Relaxed surfaces of Ti (P63/mmc)

Miller indices refer to the conventional cell with roughly a = 2.9 Å, c = 4.7 Å. A slab's termination, or an adsorbate's site, needn't be the most stable one. Unless it was free, the lattice is the bulk crystal's, which may come from another functional.

A (10-11) slab (Ti14), relaxed in r2SCAN:
14
Lattice="2.9355 0 0 1.4678 5.2887 0 0 0 28.4471" pbc="T T F"
Ti 2.936 2.224 7.44
Ti 1.468 4.591 7.833
Ti 1.468 1.05 9.554
Ti 2.936 3.468 9.951
Ti 1.468 5.073 11.811
Ti 1.468 2.226 12.179
Ti 2.936 3.86 14.034
Ti 2.936 1.008 14.413
Ti 1.468 2.642 16.268
Ti 2.936 5.083 16.637
Ti 2.936 1.4 18.496
Ti 1.468 3.818 18.893
Ti 1.468 0.277 20.614
Ti 2.936 2.644 21.007

A (20-23) slab (Ti30), relaxed in r2SCAN:
30
Lattice="2.9355 0 0 1.4678 12.0082 0 0 0 28.6092" pbc="T T F"
Ti 1.468 3.016 7.613
Ti 2.936 11.988 7.656
Ti 2.936 5.427 8.33
Ti 2.936 8.55 8.505
Ti 2.936 1.555 9.46
Ti 1.468 10.688 9.527
Ti 1.468 3.951 10.213
Ti 1.468 6.868 10.315
Ti 2.936 9.074 11.365
Ti 1.468 0.005 11.533
Ti 2.936 2.342 12.244
Ti 2.936 5.207 12.343
Ti 1.468 7.493 13.23
Ti 1.468 10.394 13.458
Ti 1.468 0.705 14.266
Ti 1.468 3.583 14.344
Ti 2.936 5.902 15.152
Ti 2.936 8.803 15.379
Ti 1.468 11.089 16.266
Ti 2.936 1.946 16.365
Ti 1.468 4.283 17.076
Ti 1.468 7.222 17.244
Ti 2.936 9.428 18.294
Ti 1.468 0.337 18.397
Ti 2.936 2.733 19.149
Ti 2.936 5.608 19.082
Ti 1.468 7.747 20.104
Ti 1.468 10.869 20.279
Ti 1.468 1.272 20.996
Ti 1.468 4.308 20.953

A (11-20) slab (Ti22), relaxed in r2SCAN:
22
Lattice="4.6376 0 0 0 5.0845 0 0 0 29.3776" pbc="T T F"
Ti 1.159 1.514 7.47
Ti 3.478 3.571 7.47
Ti 3.478 0.813 8.86
Ti 1.159 4.271 8.86
Ti 1.159 1.686 10.277
Ti 3.478 3.398 10.277
Ti 3.478 0.855 11.749
Ti 1.159 4.23 11.749
Ti 1.159 1.692 13.214
Ti 3.478 3.393 13.214
Ti 3.478 0.853 14.689
Ti 1.159 4.232 14.689
Ti 1.159 1.692 16.163
Ti 3.478 3.393 16.163
Ti 3.478 0.855 17.628
Ti 1.159 4.23 17.628
Ti 1.159 1.686 19.101
Ti 3.478 3.398 19.101
Ti 3.478 0.813 20.517
Ti 1.159 4.271 20.517
Ti 1.159 1.514 21.907
Ti 3.478 3.571 21.907

A (0001) slab (Ti6), relaxed in r2SCAN:
6
Lattice="2.9355 0 0 -1.4678 2.5422 0 0 0 26.2941" pbc="T T F"
Ti 1.468 0.847 7.458
Ti 0 1.695 9.616
Ti 1.468 0.847 12.013
Ti 0 1.695 14.281
Ti 1.468 0.847 16.678
Ti 0 1.695 18.836

A (21-33) slab (Ti30), relaxed in r2SCAN:
30
Lattice="5.4886 0 0 -0.785 7.7269 0 0 0 26.2611" pbc="T T F"
Ti 1.226 7.438 7.572
Ti 3.971 6.548 7.676
Ti 1.319 2.375 8.247
Ti 4.02 1.423 8.335
Ti 0.542 5.228 8.98
Ti 3.281 4.194 9.171
Ti 0.573 0.132 9.825
Ti 2.546 6.921 9.962
Ti -0.161 2.781 10.575
Ti 2.581 1.937 10.716
Ti 4.497 5.453 11.422
Ti 1.752 4.638 11.553
Ti 4.47 0.461 12.28
Ti 0.94 7.341 12.411
Ti 3.715 3.188 13.088
Ti 0.975 2.307 13.173
Ti 2.966 5.881 13.85
Ti 0.221 5.034 13.982
Ti 2.939 0.857 14.708
Ti 0.193 0.042 14.839
Ti 2.109 3.558 15.545
Ti 4.852 2.714 15.686
Ti 1.36 6.301 16.299
Ti 4.117 5.363 16.436
Ti 1.41 1.302 17.09
Ti 4.149 0.267 17.281
Ti 0.67 4.072 17.926
Ti 3.372 3.12 18.014
Ti -0.065 6.674 18.585
Ti 2.679 5.783 18.689

A (30-32) slab (Ti60), relaxed in r2SCAN:
60
Lattice="2.9355 0 0 0 29.6257 0 0 0 26.6389" pbc="T T F"
Ti 0 28.021 7.436
Ti 1.468 0.698 7.517
Ti 1.468 22.765 8.201
Ti 0 25.183 8.238
Ti 1.468 7.922 8.263
Ti 0 10.232 8.308
Ti 1.468 5.131 9.031
Ti 0 17.51 8.981
Ti 1.468 19.923 9.023
Ti 0 2.634 9.103
Ti 0 14.695 9.735
Ti 1.468 27.159 9.69
Ti 0 29.574 9.819
Ti 1.468 12.173 9.857
Ti 0 7.07 10.521
Ti 0 21.898 10.459
Ti 1.468 24.364 10.487
Ti 1.468 9.494 10.621
Ti 1.468 16.646 11.218
Ti 0 4.309 11.329
Ti 0 19.108 11.28
Ti 1.468 1.825 11.425
Ti 1.468 13.886 12.026
Ti 0 26.219 12.098
Ti 0 11.377 12.198
Ti 1.468 28.675 12.165
Ti 1.468 6.163 12.949
Ti 1.468 20.963 12.879
Ti 0 23.452 12.866
Ti 0 8.635 12.994
Ti 0 15.755 13.644
Ti 1.468 18.227 13.69
Ti 0 0.938 13.773
Ti 1.468 3.427 13.76
Ti 0 13.013 14.441
Ti 1.468 25.341 14.474
Ti 0 27.796 14.541
Ti 1.468 10.504 14.613
Ti 1.468 22.565 15.214
Ti 0 20.081 15.31
Ti 0 5.282 15.359
Ti 1.468 7.744 15.421
Ti 1.468 14.896 16.018
Ti 0 17.32 16.118
Ti 1.468 0.026 16.152
Ti 0 2.492 16.18
Ti 1.468 12.217 16.782
Ti 0 24.442 16.82
Ti 0 9.695 16.904
Ti 1.468 26.857 16.949
Ti 0 21.756 17.536
Ti 1.468 4.467 17.616
Ti 1.468 19.259 17.608
Ti 0 6.88 17.658
Ti 0 14.158 18.331
Ti 1.468 1.625 18.438
Ti 1.468 16.468 18.376
Ti 0 28.833 18.401
Ti 1.468 23.692 19.122
Ti 0 25.995 19.203

A (20-25) slab (Ti30), relaxed in r2SCAN:
30
Lattice="2.9355 0 0 1.4678 15.7355 0 0 0 25.3145" pbc="T T F"
Ti 2.936 11.816 7.576
Ti 2.936 15.472 7.566
Ti 1.468 6.446 8.237
Ti 1.468 2.766 8.306
Ti 1.468 9.54 8.846
Ti 1.468 13.656 8.985
Ti 2.936 0.77 9.683
Ti 2.936 4.672 9.763
Ti 2.936 7.47 10.329
Ti 2.936 11.449 10.279
Ti 1.468 2.674 11.22
Ti 2.936 14.448 11.276
Ti 1.468 9.513 11.751
Ti 1.468 5.47 12.039
Ti 2.936 0.677 12.654
Ti 1.468 12.311 12.66
Ti 2.936 7.518 13.275
Ti 2.936 3.475 13.564
Ti 2.936 14.276 14.038
Ti 2.936 10.315 14.095
Ti 1.468 1.539 15.035
Ti 1.468 5.518 14.986
Ti 1.468 8.316 15.551
Ti 1.468 12.218 15.631
Ti 1.468 15.068 16.33
Ti 2.936 3.449 16.468
Ti 2.936 10.222 17.009
Ti 2.936 6.543 17.077
Ti 1.468 1.172 17.739
Ti 2.936 13.251 17.748

A (10-12) slab (Ti18), relaxed in r2SCAN:
18
Lattice="2.9355 0 0 0 6.8818 0 0 0 28.9767" pbc="T T F"
Ti 1.468 6.705 7.546
Ti 1.468 2.934 7.959
Ti 0 5.064 9.169
Ti 0 1.095 9.533
Ti 1.468 3.205 10.811
Ti 1.468 6.111 11.361
Ti 0 1.39 12.481
Ti 0 4.224 13.06
Ti 1.468 6.394 14.212
Ti 1.468 2.351 14.764
Ti 0 4.521 15.917
Ti 0 0.473 16.496
Ti 1.468 2.633 17.616
Ti 1.468 5.54 18.166
Ti 0 0.768 19.444
Ti 0 3.681 19.807
Ti 1.468 5.81 21.018
Ti 1.468 2.039 21.431

A (30-32) slab (Ti30), relaxed in r2SCAN:
30
Lattice="2.9355 0 0 0 14.8128 0 0 0 25.843" pbc="T T F"
Ti 0 13.161 7.428
Ti 1.468 0.66 7.474
Ti 1.468 7.936 8.235
Ti 0 10.345 8.279
Ti 0 2.625 9.048
Ti 1.468 5.126 8.985
Ti 1.468 12.322 9.701
Ti 0 14.755 9.767
Ti 0 7.066 10.479
Ti 1.468 9.523 10.538
Ti 0 4.308 11.278
Ti 1.468 1.828 11.369
Ti 0 11.377 12.128
Ti 1.468 13.859 12.119
Ti 1.468 6.165 12.901
Ti 0 8.64 12.942
Ti 0 0.947 13.724
Ti 1.468 3.429 13.715
Ti 0 12.978 14.474
Ti 1.468 10.498 14.565
Ti 0 5.282 15.305
Ti 1.468 7.74 15.364
Ti 1.468 0.051 16.075
Ti 0 2.484 16.142
Ti 1.468 12.18 16.795
Ti 0 9.68 16.858
Ti 1.468 4.461 17.564
Ti 0 6.87 17.608
Ti 1.468 1.645 18.415
Ti 0 14.146 18.369

A (11-22) slab (Ti26), relaxed in r2SCAN:
26
Lattice="5.0845 0 0 0 5.4886 0 0 0 29.5823" pbc="T T F"
Ti 1.723 0.896 7.526
Ti 0.82 3.64 7.526
Ti 4.367 0.175 8.595
Ti 3.259 2.919 8.595
Ti 0.837 2.222 9.827
Ti 1.705 4.966 9.827
Ti 3.424 1.349 11.062
Ti 4.203 4.093 11.062
Ti 0.825 0.56 12.329
Ti 1.717 3.304 12.329
Ti 4.247 2.574 13.536
Ti 3.379 5.318 13.536
Ti 1.668 1.758 14.791
Ti 0.874 4.502 14.791
Ti 4.247 0.942 16.046
Ti 3.379 3.687 16.046
Ti 1.717 0.212 17.254
Ti 0.825 2.956 17.254
Ti 3.424 2.167 18.52
Ti 4.203 4.912 18.52
Ti 0.837 1.294 19.755
Ti 1.705 4.039 19.755
Ti 3.259 0.597 20.987
Ti 4.367 3.341 20.987
Ti 1.723 2.621 22.056
Ti 0.82 5.365 22.056

A (10-15) slab (Ti30), relaxed in r2SCAN:
30
Lattice="2.9355 0 0 1.4678 13.5308 0 0 0 27.9154" pbc="T T F"
Ti 1.468 13.421 7.59
Ti 2.936 11.051 8.267
Ti 2.936 3.256 8.474
Ti 1.468 8.361 9.055
Ti 1.468 1.16 9.467
Ti 2.936 5.878 9.921
Ti 1.468 12.299 10.182
Ti 1.468 3.592 10.808
Ti 2.936 9.9 10.808
Ti 1.468 7.484 11.662
Ti 2.936 1.225 11.889
Ti 2.936 5.177 12.7
Ti 2.936 12.356 12.651
Ti 1.468 9.941 13.371
Ti 1.468 2.817 13.675
Ti 2.936 7.519 14.241
Ti 2.936 0.395 14.545
Ti 1.468 5.159 15.215
Ti 2.936 11.51 15.265
Ti 1.468 9.111 16.027
Ti 2.936 2.852 16.253
Ti 1.468 0.436 17.107
Ti 2.936 6.744 17.107
Ti 1.468 11.568 17.734
Ti 1.468 4.458 17.994
Ti 2.936 9.176 18.449
Ti 2.936 1.975 18.86
Ti 1.468 7.08 19.442
Ti 2.936 12.816 19.649
Ti 1.468 10.446 20.325

A (20-21) slab (Ti26), relaxed in r2SCAN:
26
Lattice="2.9355 0 0 1.4678 9.6174 0 0 0 29.6152" pbc="T T F"
Ti 1.468 0.797 7.497
Ti 1.468 8.102 7.62
Ti 1.468 5.362 8.608
Ti 2.936 2.859 8.899
Ti 2.936 0.235 9.849
Ti 2.936 7.416 9.929
Ti 2.936 4.721 10.957
Ti 1.468 2.241 11.282
Ti 2.936 9.151 12.26
Ti 1.468 6.696 12.426
Ti 1.468 4.037 13.458
Ti 2.936 1.552 13.699
Ti 1.468 8.485 14.718
Ti 2.936 6.046 14.897
Ti 2.936 3.361 15.916
Ti 1.468 0.876 16.158
Ti 2.936 7.834 17.189
Ti 1.468 5.38 17.356
Ti 1.468 2.672 18.333
Ti 2.936 0.192 18.658
Ti 1.468 7.115 19.686
Ti 2.936 4.678 19.766
Ti 2.936 2.054 20.716
Ti 2.936 9.168 21.007
Ti 2.936 6.429 21.996
Ti 1.468 4.117 22.118
